Relaxed crystal structures

Bi4SeS2 (R-3m), relaxed in r2SCAN+rVV10:
{"group": "R-3m", "cell": {"a": 4.207, "c": 39.907}, "sites": [["Bi", "6c", 0, 0, 0.1447], ["Bi", "6c", 0, 0, 0.2862], ["Se", "3a", 0, 0, 0], ["S", "6c", 0, 0, 0.4143]]}

Bi2S3 (Pnma), relaxed in optB88-vdW:
{"group": "Pnma", "cell": {"a": 11.403, "b": 4.025, "c": 11.154}, "sites": [["Bi", "4c", 0.0103, 0.25, 0.1739], ["Bi", "4c", 0.3382, 0.25, 0.9664], ["S", "4c", 0.0503, 0.25, 0.6297], ["S", "4c", 0.2158, 0.25, 0.3058], ["S", "4c", 0.3781, 0.25, 0.5569]]}
